Relaxed point defects in CdBeSe2 (I-42d)

Each is one defect in a periodic cell, named by the atoms that it adds and removes. Nearby atoms may have rearranged, and its site needn't be the most stable one. Unless it was free, the lattice is the bulk crystal's, which may come from another functional.

Be in place of one Se atom (Be13Cd12Se23, charge -2), loosely relaxed in r2SCAN+rVV10:
48
Lattice="2.8556 -8.5667 -5.3687 2.8556 8.5667 -5.3687 8.5667 -2.8556 5.3687" pbc="T T T"
Cd 5.649 -2.79 -8.103
Be 8.427 0.148 -7.686
Se 4.302 -4.617 -6.733
Se 4.331 1.079 -6.738
Se 7.115 -1.204 -6.546
Be 5.716 -5.882 -5.419
Cd 2.808 -2.97 -5.272
Be 5.637 -0.048 -5.328
Cd 3.052 -8.254 -5.197
Cd 8.575 -2.941 -5.204
Be 5.191 -7.614 -4.345
Se 12.479 -4.243 -4.11
Se 6.814 1.438 -4.077
Se 4.601 4.365 -4.093
Se 6.741 -4.342 -4.008
Se 4.544 -1.428 -3.973
Se 10.356 -1.447 -3.97
Cd 3.721 -6.674 -2.784
Be 5.753 2.93 -2.811
Be 5.641 -2.898 -2.671
Be 11.446 -2.912 -2.658
Cd 8.542 -0.01 -2.702
Cd 8.492 -5.739 -2.643
Cd 2.776 0.059 -2.616
Se 4.361 1.862 -1.502
Se 7.146 4.066 -1.452
Se 9.967 -9.612 -1.406
Se 4.154 -4.001 -1.44
Se 1.282 -1.732 -1.416
Se 9.949 1.777 -1.379
Se 9.992 -3.988 -1.306
Se 7.091 -1.767 -1.343
Se 7.188 -7.48 -1.153
Be 2.731 -2.802 -0.162
Cd 5.67 -5.613 -0.052
Cd 11.475 0.018 -0.104
Cd 5.655 0.072 -0.072
Be 8.535 2.92 -0.056
Be 8.554 -2.851 -0.011
Be 8.664 -8.555 0.103
Se 3.601 -1.066 1.209
Se 7.424 -4.227 1.338
Se 9.65 -1.365 1.281
Se 7.424 1.483 1.293
Se 9.761 -7.281 1.518
Be 8.563 -5.762 2.593
Cd 5.607 -2.636 2.571
Be 8.549 0.061 2.649

Be in place of one Se atom (Be13Cd12Se23, charge -4), relaxed in r2SCAN+rVV10:
48
Lattice="2.8556 -8.5667 -5.3687 2.8556 8.5667 -5.3687 8.5667 -2.8556 5.3687" pbc="T T T"
Cd 6.036 -0.137 -10.062
Cd 5.801 -2.901 -8.186
Se 4.198 -4.442 -6.831
Se 4.409 1.075 -6.834
Se 7.179 -1.174 -6.735
Be 5.684 -5.643 -5.562
Cd 8.668 -2.9 -5.411
Be 5.677 -0.093 -5.399
Cd 2.915 2.633 -5.365
Cd 2.911 -2.757 -5.183
Be 4.969 -7.281 -4.393
Se 4.68 4.217 -4.211
Se 12.435 -4.369 -4.075
Se 6.845 -4.205 -4.08
Se 6.926 1.381 -4.144
Se 10.356 -1.449 -4.004
Se 4.6 -1.283 -3.886
Cd 3.444 -5.869 -3.363
Be 5.656 -8.725 -2.926
Be 5.879 2.897 -2.886
Be 11.475 -2.889 -2.666
Be 5.777 -2.757 -2.696
Be 11.471 2.698 -2.7
Cd 8.539 -5.646 -2.611
Cd 8.483 -0.122 -2.603
Se 4.389 1.977 -1.671
Se 4.342 -4.032 -1.508
Cd 1.963 0.725 -1.489
Se 7.264 3.953 -1.456
Se 7.172 -7.586 -1.366
Se 1.442 -1.932 -1.446
Se 10.074 -9.671 -1.292
Se 10.019 -3.919 -1.295
Se 10.001 1.625 -1.32
Se 7.032 -1.71 -1.177
Be 2.908 -2.964 -0.205
Cd 5.766 -5.73 -0.148
Be 8.501 2.749 -0.058
Be 8.622 -8.595 -0.021
Be 8.527 -2.83 -0.009
Cd 4.497 0.81 0.687
Se 7.24 1.393 1.219
Se 7.548 -4.401 1.297
Se 4 -1.753 1.325
Se 9.726 -7.253 1.351
Se 9.6 -1.415 1.405
Be 8.412 0.088 2.604
Cd 5.938 -2.84 2.662

Be in place of one Se atom (Be13Cd12Se23, charge +3, atomic moments summing to 0.4 μB), relaxed in r2SCAN+rVV10:
48
Lattice="2.8556 -8.5667 -5.3687 2.8556 8.5667 -5.3687 8.5667 -2.8556 5.3687" pbc="T T T"
Cd 5.648 -2.813 -8.113
Cd 5.473 3.04 -7.859
Be 8.746 -0.313 -7.689
Se 4.237 -4.572 -6.728
Se 7.073 -1.117 -6.679
Se 4.28 1.066 -6.74
Be 5.794 -5.414 -5.565
Be 5.684 0.029 -5.356
Cd 8.503 -2.843 -5.255
Be 11.395 0.046 -5.335
Cd 8.531 2.84 -5.327
Be 5.679 5.648 -5.343
Cd 2.947 -8.274 -5.043
Se 12.519 -4.204 -4.076
Se 4.611 -1.431 -4.067
Se 6.712 -4.329 -3.969
Se 10.319 -1.396 -4.031
Se 6.787 1.393 -3.981
Se 4.561 4.264 -4.031
Cd 2.756 -0.025 -2.99
Be 5.963 3.056 -2.923
Cd 8.573 -5.698 -2.697
Be 11.383 -2.85 -2.725
Be 5.649 -2.824 -2.691
Cd 8.611 0.02 -2.634
Cd 8.721 5.658 -2.457
Se 9.954 -3.902 -1.378
Se 7.108 -1.76 -1.389
Se 10.027 -9.583 -1.261
Se 7.124 -7.441 -1.333
Se 4.277 -3.94 -1.313
Se 10.018 1.832 -1.338
Se 7.063 3.978 -1.301
Se 1.457 -1.634 -1.223
Se 3.938 1.448 -1.052
Cd 11.385 -5.638 -0.055
Be 8.52 -2.836 -0.055
Be 2.709 -0.116 -0.061
Cd 11.379 -0.024 -0.048
Be 8.592 2.903 -0.023
Cd 5.908 -0.003 0.07
Se 9.627 -7.034 1.323
Se 7.432 -4.238 1.319
Se 9.567 -1.378 1.282
Se 3.905 -1.387 1.364
Se 7.524 1.507 1.373
Be 8.473 -5.659 2.629
Be 8.55 0.02 2.681

Be in place of one Se atom (Be13Cd12Se23, charge +1, atomic moments summing to 0.5 μB), relaxed in r2SCAN+rVV10:
48
Lattice="2.8556 -8.5667 -5.3687 2.8556 8.5667 -5.3687 8.5667 -2.8556 5.3687" pbc="T T T"
Cd 5.59 -2.779 -8.175
Cd 5.713 2.75 -8.076
Be 8.713 -0.257 -7.723
Se 4.283 -4.634 -6.774
Se 7.064 -1.123 -6.687
Se 4.206 1.079 -6.645
Be 5.575 -5.875 -5.477
Be 5.636 5.701 -5.377
Cd 8.426 -2.914 -5.251
Be 5.646 0.005 -5.349
Be 11.387 0.051 -5.293
Cd 8.465 2.886 -5.324
Cd 3.436 -7.483 -4.845
Se 12.618 -4.062 -4.163
Se 4.601 -1.517 -4.086
Se 6.62 -4.476 -4.037
Se 10.276 -1.439 -4.025
Se 6.767 1.39 -3.982
Se 4.589 4.303 -3.99
Cd 2.753 -0.095 -2.973
Cd 8.523 -5.706 -2.702
Be 5.619 -2.946 -2.704
Be 11.427 -2.885 -2.715
Be 5.737 2.878 -2.74
Cd 8.608 0.033 -2.646
Cd 8.752 5.655 -2.399
Se 9.977 -3.98 -1.37
Se 7.124 -1.834 -1.435
Se 7.091 -7.431 -1.286
Se 4.187 -3.962 -1.336
Se 4.21 1.587 -1.348
Se 9.991 1.856 -1.312
Se 7.057 3.982 -1.314
Se 10.016 -9.57 -1.235
Se 1.405 -1.541 -1.155
Be 8.543 -2.872 -0.059
Be 2.752 0.119 -0.143
Cd 11.358 -5.795 -0.031
Cd 5.943 -0.007 -0.021
Cd 11.392 0.042 0
Be 8.613 2.996 0.039
Se 7.425 -4.247 1.327
Se 9.563 -1.394 1.285
Se 3.885 -1.258 1.283
Se 9.606 -7.084 1.442
Se 7.511 1.524 1.357
Be 8.508 -5.622 2.692
Be 8.51 0.025 2.687

Be in place of one Se atom (Be13Cd12Se23, charge -1, atomic moments summing to 0.5 μB), relaxed in r2SCAN+rVV10:
48
Lattice="2.8556 -8.5667 -5.3687 2.8556 8.5667 -5.3687 8.5667 -2.8556 5.3687" pbc="T T T"
Cd 5.66 -2.772 -8.119
Cd 6.597 1.95 -8.056
Be 8.476 0.128 -7.631
Se 4.265 -4.592 -6.764
Se 4.35 1.08 -6.756
Se 7.117 -1.196 -6.536
Be 5.652 -5.828 -5.514
Cd 2.922 2.881 -5.49
Cd 3.13 -8.148 -5.354
Be 5.631 -0.05 -5.321
Cd 8.539 -2.971 -5.209
Be 11.499 0.022 -5.241
Be 5.201 -7.66 -4.276
Se 12.572 -4.169 -4.157
Se 4.602 4.358 -4.073
Se 6.683 -4.407 -4.011
Se 4.546 -1.462 -4
Se 10.328 -1.466 -3.983
Se 6.786 1.425 -4.044
Be 5.721 2.914 -2.78
Be 5.613 -2.924 -2.674
Be 11.467 -2.904 -2.688
Cd 2.766 0.005 -2.7
Cd 8.542 -0.015 -2.689
Cd 8.506 -5.737 -2.644
Se 4.299 1.806 -1.486
Se 9.944 -9.566 -1.421
Se 4.152 -4.024 -1.415
Se 7.075 -1.788 -1.361
Se 1.295 -1.738 -1.407
Se 9.952 1.779 -1.383
Se 7.131 4.042 -1.429
Se 9.999 -3.978 -1.333
Se 7.187 -7.443 -1.121
Be 2.728 -2.813 -0.141
Cd 5.695 0.062 -0.069
Be 8.583 2.948 -0.054
Cd 5.661 -5.607 0.027
Be 8.552 -2.847 -0.031
Cd 11.328 -5.82 0.095
Se 3.621 -1.054 1.244
Se 9.65 -1.36 1.256
Se 7.442 1.513 1.277
Se 7.443 -4.22 1.351
Se 9.768 -7.297 1.541
Be 8.564 -5.771 2.606
Cd 5.636 -2.691 2.634
Be 8.541 0.069 2.611

Be in place of one Se atom (Be13Cd12Se23, charge -3, atomic moments summing to 0.5 μB), relaxed in r2SCAN+rVV10:
48
Lattice="2.8556 -8.5667 -5.3687 2.8556 8.5667 -5.3687 8.5667 -2.8556 5.3687" pbc="T T T"
Cd 5.783 0.14 -10.406
Cd 5.789 -2.877 -8.175
Se 4.244 -4.508 -6.794
Se 7.161 -1.123 -6.752
Se 4.355 1.061 -6.757
Be 5.866 -5.667 -5.649
Cd 8.642 -2.87 -5.432
Be 5.686 -0.094 -5.356
Cd 2.879 2.698 -5.338
Cd 2.942 -2.821 -5.15
Be 4.948 -7.275 -4.43
Se 4.678 4.231 -4.181
Se 12.477 -4.338 -4.075
Se 6.85 -4.24 -4.096
Se 6.946 1.38 -4.14
Se 10.339 -1.452 -3.998
Se 4.6 -1.298 -3.869
Cd 3.309 -6.177 -3.046
Be 5.918 2.91 -2.902
Be 5.735 -8.619 -2.777
Be 11.461 -2.898 -2.67
Be 5.757 -2.793 -2.705
Be 11.477 2.665 -2.711
Cd 8.597 -5.607 -2.616
Cd 8.461 -0.138 -2.572
Se 4.466 1.918 -1.691
Cd 2.098 0.65 -1.571
Se 4.287 -4.069 -1.536
Se 7.26 3.989 -1.462
Se 9.984 -9.652 -1.375
Se 7.198 -7.535 -1.355
Se 1.381 -1.928 -1.409
Se 10.064 -3.939 -1.261
Se 9.982 1.635 -1.335
Se 7.026 -1.763 -1.177
Be 2.865 -2.964 -0.208
Cd 5.756 -5.698 -0.138
Be 8.519 2.791 -0.064
Be 8.609 -8.594 0.007
Be 8.541 -2.854 -0.012
Cd 4.557 0.85 0.71
Se 7.284 1.413 1.222
Se 7.562 -4.419 1.29
Se 3.937 -1.663 1.297
Se 9.772 -7.31 1.385
Se 9.609 -1.429 1.412
Cd 5.885 -2.845 2.547
Be 8.45 0.083 2.601

Se in place of one Cd atom (Be24Cd23Se49, charge +2), relaxed in r2SCAN+rVV10:
96
Lattice="-8.5667 -8.5667 -5.3687 -8.5667 8.5667 5.3687 -5.7111 5.7111 -10.7374" pbc="T T T"
Se -12.537 -1.408 -14.773
Cd -14.334 0.053 -13.353
Se -12.855 -3.943 -12.06
Se -18.598 1.814 -12.081
Se -12.837 1.764 -12.064
Be -8.573 2.825 -10.836
Be -14.271 -2.843 -10.712
Cd -11.396 0.029 -10.697
Be -14.282 2.859 -10.734
Cd -17.104 5.716 -10.724
Cd -11.436 5.711 -10.734
Be -19.946 2.846 -10.639
Se -9.664 -4.296 -9.378
Se -13.174 -1.414 -9.387
Se -15.368 1.429 -9.402
Se -9.603 1.487 -9.384
Se -18.875 4.29 -9.363
Se -13.194 4.283 -9.397
Se -7.442 4.266 -9.405
Se -15.341 7.145 -9.395
Se -9.667 7.139 -9.378
Be -14.274 0.009 -8.052
Be -8.543 0.015 -8.057
Cd -17.128 8.542 -8.072
Cd -11.411 -2.827 -8.048
Cd -17.105 2.844 -8.024
Cd -5.649 2.804 -7.992
Cd -11.431 2.866 -8.049
Be -19.976 5.651 -8.012
Be -14.27 5.711 -8.05
Be -8.568 5.773 -8.025
Cd -11.434 8.565 -8.027
Se -10.017 -6.801 -6.705
Se -15.692 -1.091 -6.712
Se -9.988 -1.055 -6.721
Se -12.847 1.101 -6.714
Se -7.136 1.095 -6.693
Se -15.704 4.637 -6.703
Se -9.957 4.61 -6.727
Se -18.586 6.815 -6.708
Se -12.839 6.784 -6.705
Se -7.142 6.815 -6.689
Se -15.692 10.316 -6.733
Cd -14.248 -2.863 -5.4
Cd -8.569 -2.821 -5.38
Be -11.415 0.024 -5.375
Be -5.707 -0.008 -5.363
Cd -19.975 2.846 -5.374
Cd -14.266 2.874 -5.378
Be -17.138 5.704 -5.368
Be -11.397 5.709 -5.375
Cd -14.273 8.541 -5.373
Cd -8.594 8.594 -5.353
Cd -8.55 2.866 -5.334
Se -10.334 -4.252 -4.013
Se -12.506 -1.425 -4.041
Se -6.802 -1.424 -4.023
Se -16.043 1.429 -4.041
Se -10.323 1.432 -4.022
Se -4.617 1.435 -4.032
Se -12.49 4.282 -4.037
Se -6.776 4.294 -4.004
Se -16.057 7.144 -4.037
Se -10.327 7.133 -4.024
Se -12.504 9.972 -4.024
Cd -14.219 0.069 -2.753
Be -5.733 -2.864 -2.698
Be -11.425 -2.818 -2.665
Cd -8.554 0.017 -2.673
Cd -2.898 -0.044 -2.737
Be -5.7 2.849 -2.674
Be -17.075 2.872 -2.71
Be -11.398 2.867 -2.691
Cd -14.257 5.732 -2.726
Cd -8.562 5.715 -2.677
Be -11.412 8.544 -2.67
Se -4.299 -1.772 -1.355
Se -4.227 3.915 -1.352
Se -15.706 3.979 -1.367
Se -9.985 -1.755 -1.338
Se -12.823 1.77 -1.34
Se -7.126 1.783 -1.325
Se -9.984 3.948 -1.333
Se -12.85 7.469 -1.33
Se -9.989 9.647 -1.345
Be -14.262 2.898 -0.104
Se -17.107 0.005 -0.001
Be -8.555 2.874 0.01
Cd -11.446 5.683 -0.003
Be -8.56 8.56 -0.014
Be -2.883 2.88 0.092
Se -9.666 7.138 1.329
Se -13.231 4.234 1.35
Se -7.448 4.317 1.357
Be -8.616 5.708 2.653
Se -7.105 6.831 4.038

One interstitial Be atom (Be25Cd24Se48, charge +2), relaxed in r2SCAN+rVV10:
97
Lattice="-8.5667 -8.5667 -5.3687 -8.5667 8.5667 5.3687 -5.7111 5.7111 -10.7374" pbc="T T T"
Se -12.472 -1.376 -14.723
Cd -14.281 0.057 -13.419
Se -18.569 1.763 -12.094
Se -12.832 1.772 -12.07
Se -12.807 -3.91 -12.03
Be -8.609 2.83 -10.756
Be -19.935 2.888 -10.776
Cd -11.405 -5.718 -10.694
Be -14.273 -2.838 -10.708
Cd -17.117 0.013 -10.735
Cd -11.438 0.004 -10.721
Be -14.276 2.852 -10.75
Cd -11.436 5.712 -10.734
Se -7.29 4.185 -9.493
Se -9.649 -4.272 -9.392
Se -13.189 -1.422 -9.377
Se -15.361 1.432 -9.406
Se -9.642 1.429 -9.398
Se -18.908 4.294 -9.414
Se -13.19 4.271 -9.41
Se -15.339 7.141 -9.42
Se -9.604 7.097 -9.423
Cd -17.193 8.447 -8.163
Be -14.276 0.015 -8.057
Cd -17.126 2.86 -8.083
Cd -11.429 2.853 -8.061
Be -19.979 5.71 -8.055
Be -14.28 5.683 -8.082
Cd -11.379 8.556 -8.097
Cd -11.43 -2.861 -8.046
Be -8.587 -0.004 -8.05
Be -8.556 5.78 -7.986
Cd -5.713 2.844 -7.733
Se -10.03 -6.758 -6.762
Se -12.798 6.755 -6.787
Se -15.725 -1.071 -6.739
Se -10.01 -1.089 -6.709
Se -7.188 1.043 -6.652
Se -12.85 1.094 -6.715
Se -15.715 4.628 -6.731
Se -9.948 4.599 -6.733
Se -18.572 6.797 -6.689
Se -7.104 6.817 -6.714
Se -15.65 10.318 -6.72
Cd -8.531 -8.336 -5.387
Be -11.423 -5.688 -5.373
Cd -14.292 -2.835 -5.423
Cd -8.569 -2.838 -5.369
Be -11.436 0.001 -5.37
Cd -14.284 2.864 -5.404
Be -17.136 5.696 -5.376
Be -11.406 5.692 -5.395
Cd -14.288 8.341 -5.405
Be -5.716 -0.021 -5.339
Cd -8.591 2.843 -5.308
Be -14.27 11.431 -5.333
Se -16.077 1.442 -4.058
Se -12.504 4.274 -4.058
Se -10.371 7.176 -4.069
Se -12.685 10.101 -4.138
Se -10.343 -4.267 -4.035
Se -12.543 -1.437 -4.026
Se -6.79 -1.446 -4.011
Se -10.353 1.407 -4.009
Se -4.633 1.428 -4.03
Se -6.803 4.292 -4.027
Se -16.07 7.108 -4.004
Cd -14.204 0.153 -2.804
Be -5.7 -2.852 -2.66
Be -11.425 -2.848 -2.683
Cd -8.56 -0.004 -2.688
Cd -2.872 -0.002 -2.699
Be -17.123 2.882 -2.692
Be -11.415 2.865 -2.692
Be -5.716 2.86 -2.682
Cd -14.278 5.66 -2.7
Cd -8.58 5.74 -2.72
Be -11.427 8.5 -2.64
Se -9.99 -1.774 -1.356
Se -9.983 3.96 -1.371
Se -12.889 7.474 -1.367
Se -10.032 9.677 -1.387
Se -4.266 -1.761 -1.33
Se -12.828 1.791 -1.312
Se -7.135 1.762 -1.348
Se -15.705 3.943 -1.323
Se -4.295 3.944 -1.343
Cd -11.42 5.716 -0.052
Cd -11.396 -0.016 -0.022
Be -14.256 2.888 0.012
Be -8.559 2.871 -0.036
Be -8.586 8.569 -0.045
Se -7.452 4.279 1.314
Se -9.675 7.153 1.305
Se -13.151 4.316 1.355
Be -8.561 5.718 2.553
Se -7.183 6.833 4.01

Se in place of one Be atom (Be23Cd24Se49, charge +2), relaxed in r2SCAN+rVV10:
96
Lattice="-8.5667 -8.5667 -5.3687 -8.5667 8.5667 5.3687 -5.7111 5.7111 -10.7374" pbc="T T T"
Cd -14.179 0.128 -13.566
Se -12.702 -4.142 -12.296
Se -18.585 1.779 -12.109
Se -12.841 1.787 -12.064
Cd -11.313 0.076 -10.809
Be -8.564 2.853 -10.751
Cd -17.212 0.091 -10.666
Be -14.289 2.86 -10.727
Cd -11.434 5.679 -10.737
Se -15.37 1.427 -9.382
Se -9.631 1.457 -9.365
Se -18.882 4.271 -9.42
Se -13.204 4.275 -9.389
Se -7.48 4.299 -9.43
Se -21.069 7.132 -9.433
Se -15.367 7.127 -9.388
Se -9.681 7.144 -9.412
Se -12.988 -1.273 -9.181
Cd -5.804 2.732 -8.198
Be -8.563 -0.009 -8.051
Cd -11.439 2.856 -8.054
Be -8.655 5.651 -8.138
Be -19.898 5.77 -8.144
Cd -17.122 8.577 -8.069
Cd -11.449 8.56 -8.052
Be -14.332 0.085 -7.957
Cd -17.13 2.873 -8.032
Be -14.282 5.706 -8.049
Cd -11.303 -2.953 -7.917
Se -7.281 6.999 -6.928
Se -9.996 -6.788 -6.719
Se -15.692 -1.091 -6.67
Se -9.985 -1.062 -6.682
Se -12.851 1.116 -6.67
Se -7.139 1.074 -6.697
Se -15.704 4.628 -6.7
Se -9.993 4.619 -6.711
Se -18.554 6.8 -6.72
Se -12.849 6.781 -6.715
Se -15.705 10.331 -6.706
Cd -8.54 -2.841 -5.373
Be -5.702 -0.013 -5.359
Cd -8.665 2.775 -5.432
Be -17.123 5.719 -5.372
Be -11.434 5.703 -5.373
Se -5.711 5.707 -5.373
Cd -14.29 8.539 -5.392
Be -11.435 11.428 -5.391
Be -11.439 -0.007 -5.341
Cd -14.295 2.884 -5.32
Se -10.349 -4.26 -4.054
Se -12.498 9.969 -4.062
Se -12.517 -1.432 -4.017
Se -6.79 -1.422 -4.016
Se -16.05 1.422 -4.014
Se -10.358 1.405 -3.989
Se -4.621 1.422 -4.016
Se -18.206 4.275 -4.04
Se -12.5 4.291 -4.018
Se -16.052 7.137 -4.021
Se -10.348 7.136 -4.033
Se -7.006 4.132 -3.807
Be -11.423 -2.848 -2.683
Be -5.7 -2.842 -2.68
Cd -14.28 -0.004 -2.678
Cd -8.571 -0.024 -2.678
Cd -2.842 -0.007 -2.672
Be -17.118 2.853 -2.679
Be -11.44 2.857 -2.673
Cd -14.273 5.719 -2.682
Be -11.435 8.563 -2.683
Be -5.661 2.765 -2.599
Cd -8.697 5.796 -2.523
Se -9.972 9.631 -1.365
Se -9.998 -1.783 -1.334
Se -4.276 -1.765 -1.342
Se -7.157 1.746 -1.319
Se -12.858 1.766 -1.342
Se -10.031 3.923 -1.297
Se -4.296 3.932 -1.312
Se -15.703 3.951 -1.344
Se -12.85 7.484 -1.337
Cd -17.134 0.013 -0.037
Cd -11.409 0.015 -0.024
Be -2.846 2.843 -0.001
Be -14.269 2.869 -0.016
Be -8.576 2.852 0.025
Cd -11.452 5.718 0.035
Cd -5.714 5.695 0.043
Be -8.568 8.566 0.02
Cd -11.352 11.32 0.068
Se -9.658 7.135 1.344
Se -13.206 4.278 1.358
Se -7.493 4.279 1.351
Be -8.575 5.709 2.688
Se -7.148 6.8 4.022

One Cd vacancy (Be24Cd23Se48, charge -2), relaxed in r2SCAN+rVV10:
95
Lattice="-8.5667 -8.5667 -5.3687 -8.5667 8.5667 5.3687 -5.7111 5.7111 -10.7374" pbc="T T T"
Cd -14.213 -0.129 -13.593
Se -12.847 -3.943 -12.109
Se -12.885 1.734 -12.137
Se -18.565 1.768 -12.086
Be -14.272 -2.858 -10.772
Cd -17.116 -0.009 -10.79
Cd -11.427 0.013 -10.772
Be -14.271 2.837 -10.765
Be -8.548 2.91 -10.688
Se -7.436 4.415 -9.564
Se -21.12 6.997 -9.568
Se -9.659 -4.293 -9.394
Se -13.188 -1.424 -9.41
Se -15.368 1.422 -9.406
Se -9.661 1.423 -9.397
Se -18.897 4.268 -9.406
Se -13.184 4.278 -9.413
Se -15.374 7.136 -9.402
Se -9.653 7.154 -9.411
Cd -5.773 2.988 -8.213
Cd -11.417 -2.853 -8.063
Be -14.28 -0.005 -8.058
Cd -17.141 2.856 -8.066
Cd -11.418 2.855 -8.056
Be -14.278 5.706 -8.061
Be -8.527 5.658 -8.134
Be -20.023 5.763 -8.13
Cd -11.415 8.57 -8.075
Be -8.562 0.011 -8.041
Cd -17.135 8.57 -8.04
Se -7.09 1.123 -6.759
Se -15.703 -1.089 -6.703
Se -9.994 -1.088 -6.694
Se -12.859 1.091 -6.707
Se -15.701 4.614 -6.71
Se -9.989 4.629 -6.73
Se -18.566 6.792 -6.725
Se -12.852 6.806 -6.717
Se -7.128 6.789 -6.748
Se -15.719 10.332 -6.702
Se -9.86 -6.839 -6.547
Be -11.366 -5.726 -5.427
Cd -8.569 -2.879 -5.361
Be -11.437 -0.002 -5.352
Be -5.691 0.029 -5.372
Cd -8.547 2.853 -5.415
Cd -2.88 2.862 -5.369
Be -17.146 5.707 -5.371
Be -11.415 5.713 -5.383
Cd -14.276 8.589 -5.362
Be -11.476 11.443 -5.424
Cd -14.265 -2.851 -5.341
Cd -14.296 2.837 -5.335
Se -10.34 -4.284 -4.015
Se -12.545 -1.387 -3.983
Se -6.797 -1.417 -4.046
Se -16.054 1.423 -3.994
Se -10.321 1.441 -4.038
Se -4.582 1.4 -3.982
Se -12.509 4.292 -4.034
Se -6.796 4.28 -4.042
Se -16.049 7.137 -4.025
Se -10.322 7.147 -4.038
Se -12.507 10.001 -4.012
Be -11.431 -2.852 -2.695
Be -5.712 -2.859 -2.69
Cd -8.562 0.003 -2.688
Be -11.424 2.857 -2.685
Be -5.693 2.857 -2.695
Cd -14.282 5.711 -2.67
Cd -8.558 5.71 -2.689
Be -11.419 8.575 -2.685
Be -17.192 2.824 -2.613
Cd -14.409 -0.068 -2.525
Cd -2.729 0.068 -2.529
Se -4.28 -1.772 -1.364
Se -12.857 1.771 -1.366
Se -9.997 -1.762 -1.346
Se -7.135 1.776 -1.343
Se -15.693 3.946 -1.338
Se -10.001 3.956 -1.336
Se -4.282 3.959 -1.347
Se -12.834 7.475 -1.336
Se -9.99 9.659 -1.333
Cd -11.449 0.005 -0.011
Cd -5.685 0 -0.014
Be -14.301 2.799 0.047
Be -8.565 2.865 0.005
Cd -11.41 5.727 0.049
Be -8.568 8.568 0.026
Se -13.188 4.277 1.34
Se -7.485 4.292 1.353
Se -9.643 7.145 1.374
Be -8.511 5.747 2.761
Se -7.276 6.842 4.196

One Be vacancy (Be23Cd24Se48, charge -2), relaxed in r2SCAN+rVV10:
95
Lattice="-8.5667 -8.5667 -5.3687 -8.5667 8.5667 5.3687 -5.7111 5.7111 -10.7374" pbc="T T T"
Se -12.501 -1.431 -14.765
Cd -14.337 -0.101 -13.351
Se -12.849 -3.864 -12.087
Se -12.861 1.732 -12.095
Se -18.564 1.753 -12.087
Cd -11.49 -5.638 -10.825
Be -14.283 2.814 -10.745
Be -8.57 2.856 -10.733
Cd -11.449 5.672 -10.733
Cd -5.731 5.712 -10.689
Cd -11.503 -0.055 -10.643
Se -9.697 -4.277 -9.379
Se -13.278 -1.42 -9.39
Se -15.383 1.409 -9.401
Se -9.663 1.419 -9.413
Se -13.206 4.249 -9.383
Se -18.867 4.267 -9.44
Se -7.508 4.277 -9.387
Se -15.381 7.131 -9.382
Se -9.698 7.136 -9.436
Cd -11.518 -2.794 -8.11
Cd -17.143 2.821 -8.07
Be -19.993 5.634 -8.063
Cd -11.425 8.564 -8.062
Be -14.218 0.001 -8.05
Be -8.569 0.018 -8.044
Cd -11.398 2.847 -8.028
Cd -5.665 2.947 -7.995
Be -14.288 5.692 -8.045
Be -8.578 5.78 -8.047
Cd -17.166 8.552 -8.024
Se -10.003 -6.805 -6.706
Se -15.718 -1.072 -6.712
Se -9.996 -1.085 -6.708
Se -12.848 1.118 -6.666
Se -7.137 1.118 -6.732
Se -15.726 4.612 -6.702
Se -9.994 4.617 -6.699
Se -7.159 6.718 -6.705
Se -18.585 6.796 -6.699
Se -12.86 6.797 -6.706
Se -15.713 10.328 -6.717
Cd -8.53 8.491 -5.452
Cd -8.59 -2.865 -5.366
Be -11.416 0.004 -5.36
Be -5.725 0.027 -5.378
Be -17.168 5.701 -5.361
Be -11.403 5.719 -5.361
Cd -14.283 8.569 -5.355
Be -11.42 11.406 -5.382
Cd -14.287 2.87 -5.347
Cd -8.501 2.903 -5.289
Se -10.335 -4.3 -4.028
Se -12.525 -1.435 -4.034
Se -6.806 -1.432 -4.044
Se -16.069 1.434 -4.017
Se -10.332 1.436 -4.028
Se -4.634 1.438 -4.031
Se -12.514 4.298 -4.013
Se -6.729 4.272 -4.035
Se -16.058 7.14 -4.029
Se -10.312 7.13 -4.007
Se -12.517 9.993 -4.03
Cd -8.474 5.658 -2.757
Be -11.431 -2.873 -2.699
Be -5.739 -2.874 -2.686
Cd -14.291 -0.006 -2.694
Cd -8.575 -0.002 -2.701
Cd -2.885 0.013 -2.697
Be -17.163 2.871 -2.686
Be -11.417 2.859 -2.682
Be -5.8 2.851 -2.685
Cd -14.29 5.722 -2.682
Be -11.411 8.563 -2.694
Se -9.989 -1.784 -1.361
Se -4.296 -1.79 -1.353
Se -12.852 1.764 -1.353
Se -4.296 3.929 -1.359
Se -7.17 1.727 -1.305
Se -15.71 3.943 -1.343
Se -9.997 3.95 -1.34
Se -12.857 7.487 -1.342
Se -10.015 9.659 -1.323
Cd -5.72 5.707 -0.057
Cd -11.405 -0.01 -0.027
Be -14.288 2.84 -0.001
Be -8.589 2.85 0.008
Be -2.881 2.865 -0.013
Cd -11.425 5.713 -0.013
Be -8.577 8.565 -0.007
Se -13.196 4.283 1.333
Se -7.484 4.286 1.339
Se -9.667 7.142 1.35
Be -8.574 5.711 2.682
Se -7.153 6.803 4.029
